Relaxed structures: NaLi2Rh3S6

A uniaxial stress strained NaLi2Rh3S6 along [0001]. Positive strain is tensile. The atoms and the rest of the lattice relaxed, so that the only stress is the imposed one.

NaLi2Rh3S6 (R-3), -0.8% uniaxial strain along [0001], relaxed in HSE06:
{"group": "R-3", "cell": {"a": 6.167, "c": 17.837}, "sites": [["Li", "6c", 0, 0, 0.3333], ["Na", "3a", 0, 0, 0], ["Rh", "3b", 0, 0, 0.5], ["Rh", "6c", 0, 0, 0.1656], ["S", "18f", 0.0024, 0.3407, 0.9008]]}

NaLi2Rh3S6 (R-3), -0.8% uniaxial strain along [0001], relaxed in PBEsol:
{"group": "R-3", "cell": {"a": 6.186, "c": 17.524}, "sites": [["Li", "6c", 0, 0, 0.3333], ["Na", "3a", 0, 0, 0], ["Rh", "3b", 0, 0, 0.5], ["Rh", "6c", 0, 0, 0.1658], ["S", "18f", 0.002, 0.3401, 0.9003]]}

NaLi2Rh3S6 (R-3), -0.8% uniaxial strain along [0001], relaxed in r2SCAN:
{"group": "R-3", "cell": {"a": 6.201, "c": 17.791}, "sites": [["Li", "6c", 0, 0, 0.3333], ["Na", "3a", 0, 0, 0], ["Rh", "3b", 0, 0, 0.5], ["Rh", "6c", 0, 0, 0.1658], ["S", "18f", 0.0022, 0.3404, 0.9015]]}

NaLi2Rh3S6 (R-3), +0.8% uniaxial strain along [0001], relaxed in HSE06:
{"group": "R-3", "cell": {"a": 6.15, "c": 18.124}, "sites": [["Li", "6c", 0, 0, 0.3332], ["Na", "3a", 0, 0, 0], ["Rh", "3b", 0, 0, 0.5], ["Rh", "6c", 0, 0, 0.1655], ["S", "18f", 0.0024, 0.3407, 0.9003]]}

NaLi2Rh3S6 (R-3), +0.8% uniaxial strain along [0001], relaxed in PBEsol:
{"group": "R-3", "cell": {"a": 6.167, "c": 17.806}, "sites": [["Li", "6c", 0, 0, 0.3333], ["Na", "3a", 0, 0, 0], ["Rh", "3b", 0, 0, 0.5], ["Rh", "6c", 0, 0, 0.1656], ["S", "18f", 0.0022, 0.3402, 0.8998]]}

NaLi2Rh3S6 (R-3), +0.8% uniaxial strain along [0001], relaxed in r2SCAN:
{"group": "R-3", "cell": {"a": 6.183, "c": 18.078}, "sites": [["Li", "6c", 0, 0, 0.3333], ["Na", "3a", 0, 0, 0], ["Rh", "3b", 0, 0, 0.5], ["Rh", "6c", 0, 0, 0.1657], ["S", "18f", 0.0022, 0.3404, 0.901]]}

NaLi2Rh3S6 (R-3), +1.6% uniaxial strain along [0001], relaxed in HSE06:
{"group": "R-3", "cell": {"a": 6.142, "c": 18.268}, "sites": [["Li", "6c", 0, 0, 0.3332], ["Na", "3a", 0, 0, 0], ["Rh", "3b", 0, 0, 0.5], ["Rh", "6c", 0, 0, 0.1655], ["S", "18f", 0.0024, 0.3407, 0.9]]}

NaLi2Rh3S6 (R-3), +1.6% uniaxial strain along [0001], relaxed in PBEsol:
{"group": "R-3", "cell": {"a": 6.158, "c": 17.948}, "sites": [["Li", "6c", 0, 0, 0.3333], ["Na", "3a", 0, 0, 0], ["Rh", "3b", 0, 0, 0.5], ["Rh", "6c", 0, 0, 0.1656], ["S", "18f", 0.0022, 0.662, 0.8996]]}

NaLi2Rh3S6 (R-3), +1.6% uniaxial strain along [0001], relaxed in r2SCAN:
{"group": "R-3", "cell": {"a": 6.175, "c": 18.221}, "sites": [["Li", "6c", 0, 0, 0.3333], ["Na", "3a", 0, 0, 0], ["Rh", "3b", 0, 0, 0.5], ["Rh", "6c", 0, 0, 0.1656], ["S", "18f", 0.0023, 0.6619, 0.9007]]}

NaLi2Rh3S6 (R-3), +1.6% uniaxial strain along [0001], other dimensions held, relaxed in HSE06:
{"group": "R-3", "cell": {"a": 6.159, "c": 18.268}, "sites": [["Li", "6c", 0, 0, 0.3331], ["Na", "3a", 0, 0, 0], ["Rh", "3b", 0, 0, 0.5], ["Rh", "6c", 0, 0, 0.1655], ["S", "18f", 0.0024, 0.3406, 0.8998]]}

NaLi2Rh3S6 (R-3), +1.6% uniaxial strain along [0001], other dimensions held, relaxed in PBEsol:
{"group": "R-3", "cell": {"a": 6.176, "c": 17.948}, "sites": [["Li", "6c", 0, 0, 0.3332], ["Na", "3a", 0, 0, 0], ["Rh", "3b", 0, 0, 0.5], ["Rh", "6c", 0, 0, 0.1656], ["S", "18f", 0.0021, 0.6621, 0.8993]]}

NaLi2Rh3S6 (R-3), +1.6% uniaxial strain along [0001], other dimensions held, relaxed in r2SCAN:
{"group": "R-3", "cell": {"a": 6.192, "c": 18.221}, "sites": [["Li", "6c", 0, 0, 0.3333], ["Na", "3a", 0, 0, 0], ["Rh", "3b", 0, 0, 0.5], ["Rh", "6c", 0, 0, 0.1657], ["S", "18f", 0.0022, 0.3402, 0.9005]]}
